Relaxed crystal structures

Cd4ZnS5 (P63mc), relaxed in r2SCAN:
{"group": "P6_3mc", "cell": {"a": 4.079, "c": 33.536}, "sites": [["Zn", "2b", "1/3", "2/3", 0], ["Cd", "2b", "1/3", "2/3", 0.5963], ["Cd", "2b", "1/3", "2/3", 0.199], ["Cd", "2b", "1/3", "2/3", 0.8017], ["Cd", "2b", "1/3", "2/3", 0.4045], ["S", "2b", "1/3", "2/3", 0.0695], ["S", "2b", "1/3", "2/3", 0.6719], ["S", "2b", "1/3", "2/3", 0.2746], ["S", "2b", "1/3", "2/3", 0.8772], ["S", "2b", "1/3", "2/3", 0.4804]]}
